Tetragonal AgGa2SbSe2 from first principles

This crystal was built from AgGa2AsSe2 (I-4m2; itself a constructed crystal) by replacing As by Sb.

How was it computed?
We optimised the atoms and lattice with plane-wave r2SCAN in VASP, keeping the symmetry. For comparison we relaxed it with PBEsol (VASP).

Computing times, on virtual CPUs of a shared Intel Xeon server
Method | k-points | One run
r2SCAN (VASP) | 9×9×9 | 3.3 min on 2 CPUs
PBEsol (VASP) | 9×9×9 | 2.1 min on 1 CPU
HLE17 (VASP) | 9×9×9 | 7.6 min on 1 CPU
HSE06 (VASP) | 8×8×8 | 36 min on 16 CPUs
One run is the wall time to compute the 6-atom cell from scratch, at fixed geometry with those k-points, plus any analysis of its bands, orbitals and charges, which differs between methods. HSE06 (VASP) takes its exact exchange from every second k-point along each axis.

For the thermal conductivity, force constants were fitted to randomly displaced supercells, with k-meshes of their own, for the phonons' Boltzmann equation with three-phonon, four-phonon and isotope scattering. The crystal is perfect, ordered and at its 0 K volume, and conduction and scattering by electrons are left out. With r2SCAN or PBEsol, half of about 90 measured crystals came within a fifth and nine in ten within a factor of 2, not counting the softest and most anharmonic, for which no value is given. Heat that tunnels between modes is added, by Wigner's formula. Where a gap was too narrow for Born charges, long-range dipole forces are left out, which in tests changed a value by up to about 10%. A learned potential lacks long-range dipole forces, and is typically 10 to 25% from DFT.

Where are the atoms?
data_AgGa2SbSe2
_symmetry_space_group_name_H-M 'I-4m2'
_symmetry_Int_Tables_number 119
_cell_length_a 4.154
_cell_length_b 4.154
_cell_length_c 18.38
_cell_angle_alpha 90
_cell_angle_beta 90
_cell_angle_gamma 90
loop_
_atom_site_label
_atom_site_fract_x
_atom_site_fract_y
_atom_site_fract_z
Ga1 0 0 0.3356
Sb1 0 0.5 0.25
Se1 0.5 0 0.0891
Ag1 0 0 0

What does the calculation predict?
Formation energy (eV/atom): r2SCAN gives −0.373, PBEsol gives −0.257
Volume per atom (Å³): r2SCAN gives 26.43, PBEsol gives 25.94
Mean lattice thermal conductivity at 300 K (W/(m K)): r2SCAN gives 1.95, PBEsol gives 2.26
Bulk modulus (GPa): PBEsol gives 56

It has no band gap in r2SCAN, and the states at the Fermi level are mainly Se p, Ag d and Sb p.

What is known of its stability?
At 0 K, PBEsol finds no imaginary vibration at the zone centre.